Relaxed crystal structures

TaW3B4 (Amm2), relaxed in r2SCAN:
{"group": "Amm2", "cell": {"a": 6.203, "b": 3.191, "c": 8.524}, "sites": [["W", "2a", 0, 0, 0], ["W", "4c", 0.2463, 0, 0.2893], ["Ta", "2b", 0.5, 0, 0.9987], ["B", "2a", 0, 0, 0.7055], ["B", "2b", 0.5, 0, 0.7056], ["B", "4c", 0.2488, 0, 0.5844]]}

V3CrB4 (Amm2), relaxed in r2SCAN:
{"group": "Amm2", "cell": {"a": 5.886, "b": 3.001, "c": 7.941}, "sites": [["V", "2a", 0, 0, 0], ["V", "4c", 0.2519, 0, 0.2959], ["Cr", "2b", 0.5, 0, 0.0018], ["B", "2a", 0, 0, 0.7102], ["B", "2b", 0.5, 0, 0.7111], ["B", "4c", 0.2515, 0, 0.5842]]}

Nb3WB4 (Amm2), relaxed in r2SCAN:
{"group": "Amm2", "cell": {"a": 6.293, "b": 3.261, "c": 8.657}, "sites": [["Nb", "2a", 0, 0, 0], ["Nb", "4c", 0.2523, 0, 0.2916], ["W", "2b", 0.5, 0, 0.0022], ["B", "2a", 0, 0, 0.7039], ["B", "2b", 0.5, 0, 0.7036], ["B", "4c", 0.2527, 0, 0.5851]]}

CoNi3B4 (Amm2), relaxed in r2SCAN:
{"group": "Amm2", "cell": {"a": 5.938, "b": 2.904, "c": 7.255}, "sites": [["Ni", "2a", 0, 0, 0], ["Ni", "4c", 0.2502, 0, 0.2946], ["Co", "2b", 0.5, 0, 0.0056], ["B", "2a", 0, 0, 0.7146], ["B", "2b", 0.5, 0, 0.7194], ["B", "4c", 0.252, 0, 0.5784]]}

TiTa3B4 (Amm2), relaxed in r2SCAN:
{"group": "Amm2", "cell": {"a": 6.247, "b": 3.27, "c": 8.649}, "sites": [["Ta", "2a", 0, 0, 0], ["Ta", "4c", 0.2525, 0, 0.2903], ["Ti", "2b", 0.5, 0, -0.0011], ["B", "2a", 0, 0, 0.7055], ["B", "2b", 0.5, 0, 0.7009], ["B", "4c", 0.2529, 0, 0.5844]]}

Cr3GaB4 (Pmmm), relaxed in r2SCAN:
{"group": "Pmmm", "cell": {"a": 3.002, "b": 2.936, "c": 8.011}, "sites": [["Cr", "1a", 0, 0, 0], ["Cr", "2r", 0, 0.5, 0.2996], ["Ga", "1d", 0.5, 0, 0.5], ["B", "2t", 0.5, 0.5, 0.108], ["B", "2s", 0.5, 0, 0.2213]]}

VCr3B4 (Cm), relaxed in r2SCAN:
{"group": "Cm", "cell": {"a": 5.88, "b": 5.833, "c": 4.198, "beta": 110.57}, "sites": [["V", "2a", 0, 0, 0], ["Cr", "2a", 0.5021, 0, 0.0119], ["Cr", "4b", 0.1475, 0.2486, 0.5908], ["B", "2a", 0.3597, 0, 0.4329], ["B", "2a", 0.854, 0, 0.4243], ["B", "4b", 0.2925, 0.249, 0.1718]]}

WCr3B4 (Imm2), relaxed in r2SCAN:
{"group": "Imm2", "cell": {"a": 2.969, "b": 2.99, "c": 16.007}, "sites": [["W", "2a", 0, 0, 0.1796], ["Cr", "2a", 0, 0, 0.5731], ["Cr", "2b", 0, 0.5, 0.4329], ["Cr", "2b", 0, 0.5, 0.8283], ["B", "2a", 0, 0, 0.0324], ["B", "2a", 0, 0, 0.7285], ["B", "2b", 0, 0.5, 0.2925], ["B", "2b", 0, 0.5, 0.9697]]}

TiCr3B4 (Cm), relaxed in r2SCAN:
{"group": "Cm", "cell": {"a": 5.971, "b": 5.883, "c": 4.261, "beta": 110.63}, "sites": [["Ti", "2a", 0, 0, 0], ["Cr", "2a", 0.5036, 0, 0.0209], ["Cr", "4b", 0.1488, 0.2489, 0.594], ["B", "2a", 0.3634, 0, 0.4452], ["B", "2a", 0.8524, 0, 0.4264], ["B", "4b", 0.2964, 0.2481, 0.1868]]}

V3WB4 (Amm2), relaxed in r2SCAN:
{"group": "Amm2", "cell": {"a": 5.985, "b": 3.074, "c": 8.112}, "sites": [["V", "2a", 0, 0, 0], ["V", "4c", 0.2462, 0, 0.2941], ["W", "2b", 0.5, 0, 1.0006], ["B", "2a", 0, 0, 0.7107], ["B", "2b", 0.5, 0, 0.714], ["B", "4c", 0.2444, 0, 0.5867]]}
